Relaxed structures from a DFT study of the reaction O-H* + MoO2Cl2 → O-MoO2Cl* + HCl (first ligand exchange) on hydroxylated bixbyite In2O3(111), with 3.4 bridging OH per nm²

They can include metastable forms and reference structures, such as a clean host or a free molecule. Learned potentials proposed many of the starting structures, and made any amorphous part.

A slab (ClH11In48MoO80), relaxed in r2SCAN+rVV10 with the first 49 atoms held:
141
Lattice="14.3236 0 0 -7.1618 12.4046 0 0 0 27.5" pbc="T T F"
H 4.276 0.312 6.001
H 11.913 3.546 6
H 5.291 8.563 6
H 0.086 6.326 6.257
H -1.729 9.163 6.256
H 1.632 9.319 6.257
O 4.125 0.157 6.938
O 12.12 3.493 6.937
O 5.232 8.755 6.94
O -0.043 6.332 7.211
O 1.694 9.202 7.21
O -1.659 9.272 7.21
O 3.449 5.996 7.622
O -3.696 6.416 7.621
O 0.241 12.394 7.621
O 8.838 3.029 7.812
O 5.363 3.233 7.812
O 7.277 6.14 7.812
O 10.528 0.13 7.859
O 2.008 3.218 7.858
O 8.942 9.052 7.859
In -1.904 5.331 8.169
In 3.492 8.091 8.17
In -1.595 11.385 8.169
In 3.666 1.933 8.328
In 7.031 1.986 8.265
In 10.812 2.209 8.328
In 9.084 5.096 8.264
In 5.364 5.319 8.264
In 7 8.26 8.328
In -0.003 8.269 8.389
In 1.7 5.216 8.525
In -3.497 8.32 8.525
In 1.79 11.269 8.525
In 0.347 2.245 8.673
In -5.394 10.978 8.673
In 5.04 11.583 8.672
O 1.87 0.644 8.817
O 12.826 1.298 8.816
O 6.782 10.46 8.818
O -0.257 4.351 9.133
O 3.517 10.007 9.134
O -3.268 10.448 9.133
O 5.279 0.783 9.196
O 11.002 4.181 9.196
O 5.198 7.437 9.195
O -1.653 7.294 9.305
O 1.667 7.327 9.305
O -0.021 10.185 9.306
O 7.337 2.224 10.338
O 5.463 4.941 10.321
O 8.726 5.178 10.34
O 3.477 2.357 10.512
O 7.453 8.204 10.524
O 10.542 1.827 10.559
O 1.942 4.892 10.684
O -3.909 8.264 10.684
O 1.957 11.649 10.723
O 0.3 2.03 10.837
O -5.562 11.142 10.835
O 5.254 11.648 10.848
In 2.061 0.874 11.143
In 12.553 1.353 11.138
In 5.4 1.307 11.187
In 10.498 4.025 11.21
In 5.573 7.067 11.205
In 6.888 10.181 11.157
In 0.009 4.153 11.304
In -3.585 10.326 11.299
In 3.569 10.327 11.332
In 7.164 4.109 11.368
In 3.818 4.233 11.45
In 1.792 6.943 11.459
In 8.906 6.969 11.461
In -2.061 7.384 11.452
In 0.269 10.483 11.477
In 8.763 1.174 11.56
O -0.285 6.261 11.773
O 1.893 9.033 11.808
O -1.608 9.53 11.757
O -1.919 3.393 11.927
O 5.197 9.043 11.938
O -3.266 12.386 11.926
O 6.862 0.083 12.118
O 10.843 5.908 12.13
O 3.769 6.422 12.107
O 5.583 3.05 12.367
O 8.893 3.248 12.403
O 7.002 6.012 12.374
O 1.653 1.003 13.28
O 12.715 0.958 13.27
O 7.214 10.47 13.281
O -3.905 10.175 13.444
O 0.282 3.966 13.478
O 3.319 4.095 13.454
O 9.029 7.455 13.464
O 3.607 10.678 13.527
O 9.069 0.724 13.686
O 1.496 6.994 13.806
O -1.866 7.619 13.782
O 0.335 10.27 13.781
In -1.793 9.678 13.937
In -0.333 6.053 13.957
In 2.082 9.09 14.027
In -1.652 3.089 14.083
In 5.388 9.406 14.103
In -3.73 12.348 14.079
In -7.111 12.394 14.185
In 7.097 0.086 14.274
In 3.509 6.072 14.316
In 10.662 6.334 14.326
In 10.993 0.216 14.38
In 5.193 3.208 14.44
In 7.289 6.281 14.45
In 8.762 9.278 14.445
In 8.954 2.945 14.49
In 1.895 2.953 14.468
O 3.835 8.124 14.704
O -1.982 5.072 14.784
O -1.903 11.594 14.752
O 7.002 2.179 14.855
O 10.925 2.292 14.95
O 8.965 5.035 14.897
O 5.47 5.256 14.891
O 3.663 1.847 15.021
O 6.939 8.295 15.039
O 5.602 11.434 15.327
O 0.043 1.949 15.383
O -5.455 11.413 15.377
O 2.186 4.796 15.689
O -4.079 8.131 15.676
H -0.096 1.96 16.336
O 1.745 9.577 16.269
H 5.523 11.403 16.286
H -5.374 11.552 16.327
O 0.443 12.021 16.463
O 3.202 11.966 16.485
H 2.328 4.79 16.64
H -4.175 8.012 16.625
Mo 1.789 11.121 17.047
Cl 1.765 10.922 19.303

A slab (ClH11In48MoO80), relaxed in r2SCAN+rVV10 with the first 49 atoms held:
141
Lattice="14.3236 0 0 -7.1618 12.4046 0 0 0 27.5" pbc="T T F"
H 4.276 0.312 6.001
H 11.913 3.546 6
H 5.291 8.563 6
H 0.086 6.326 6.257
H -1.729 9.163 6.256
H 1.632 9.319 6.257
O 4.125 0.157 6.938
O 12.12 3.493 6.937
O 5.232 8.755 6.94
O -0.043 6.332 7.211
O 1.694 9.202 7.21
O -1.659 9.272 7.21
O 3.449 5.996 7.621
O -3.697 6.417 7.621
O 0.241 12.394 7.621
O 8.838 3.029 7.812
O 5.363 3.233 7.812
O 7.277 6.14 7.812
O 10.528 0.131 7.859
O 2.008 3.218 7.858
O 8.942 9.053 7.859
In -1.904 5.331 8.169
In 3.492 8.091 8.17
In -1.595 11.385 8.169
In 3.666 1.933 8.328
In 7.031 1.986 8.265
In 10.812 2.209 8.328
In 9.084 5.096 8.264
In 5.364 5.319 8.264
In 7 8.26 8.328
In -0.003 8.269 8.389
In 1.7 5.216 8.525
In -3.497 8.32 8.525
In 1.79 11.269 8.525
In 0.347 2.245 8.673
In -5.394 10.978 8.673
In 5.04 11.583 8.672
O 1.87 0.644 8.817
O 12.826 1.298 8.816
O 6.782 10.46 8.818
O -0.257 4.351 9.133
O 3.517 10.007 9.134
O -3.268 10.448 9.133
O 5.279 0.783 9.196
O 11.002 4.181 9.196
O 5.197 7.437 9.195
O -1.653 7.294 9.305
O 1.667 7.327 9.305
O -0.021 10.185 9.306
O 7.328 2.244 10.33
O 5.461 4.939 10.324
O 8.728 5.191 10.339
O 10.546 1.833 10.546
O 3.473 2.356 10.519
O 7.454 8.209 10.524
O 1.94 4.889 10.685
O -3.905 8.273 10.689
O 1.961 11.647 10.711
O 0.298 2.027 10.84
O -5.558 11.14 10.842
O 5.255 11.646 10.848
In 12.55 1.348 11.146
In 2.055 0.873 11.16
In 5.386 1.32 11.181
In 10.5 4.035 11.21
In 5.572 7.07 11.205
In 6.889 10.183 11.163
In 0.005 4.15 11.306
In -3.579 10.332 11.308
In 3.569 10.325 11.334
In 7.166 4.123 11.371
In 8.763 1.187 11.511
In 3.817 4.235 11.456
In 1.79 6.937 11.462
In 8.908 6.979 11.465
In -2.058 7.388 11.457
In 0.272 10.476 11.457
O -0.29 6.256 11.774
O 1.887 9.029 11.807
O -1.606 9.532 11.769
O -1.924 3.388 11.929
O 5.199 9.043 11.938
O -3.267 12.391 11.944
O 6.85 0.077 12.06
O 10.845 5.916 12.134
O 3.771 6.416 12.108
O 5.595 3.047 12.38
O 8.891 3.262 12.395
O 7.003 6.023 12.377
O 12.69 0.946 13.281
O 1.644 0.989 13.298
O 7.206 10.474 13.297
O 0.276 3.956 13.479
O 3.322 4.082 13.459
O 9.036 7.468 13.467
O -3.884 10.191 13.473
O 3.602 10.666 13.524
O 9.06 0.745 13.607
O 1.498 6.984 13.792
O -1.854 7.624 13.793
O 0.345 10.304 13.764
In -0.331 6.045 13.961
In 2.074 9.082 14.031
In -1.774 9.682 13.953
In -1.665 3.078 14.086
In 5.385 9.404 14.105
In -3.721 12.343 14.101
In 7.122 0.079 14.179
In -7.138 12.393 14.208
In 3.512 6.063 14.319
In 10.663 6.338 14.331
In 10.939 0.204 14.394
In 1.889 2.945 14.47
In 8.948 2.943 14.482
In 5.198 3.19 14.451
In 7.288 6.285 14.455
In 8.765 9.284 14.462
O 3.841 8.114 14.701
O -1.988 5.066 14.778
O -1.851 11.611 14.782
O 7.011 2.126 14.874
O 10.907 2.285 14.947
O 8.959 5.034 14.887
O 5.477 5.237 14.89
O 3.663 1.839 15.03
O 6.939 8.297 15.041
O 0.029 1.947 15.39
O -5.471 11.409 15.395
O 5.535 11.456 15.364
O 2.181 4.79 15.684
O -4.082 8.125 15.681
O 1.624 9.38 16.22
H -0.117 1.956 16.342
H 5.543 11.323 16.321
H -5.396 11.533 16.348
O 2.665 12.03 16.252
H 2.292 4.799 16.638
H -4.147 8.021 16.635
Mo 2.341 10.608 17.236
Cl 4.318 9.884 18.126
O 1.247 11.005 18.456
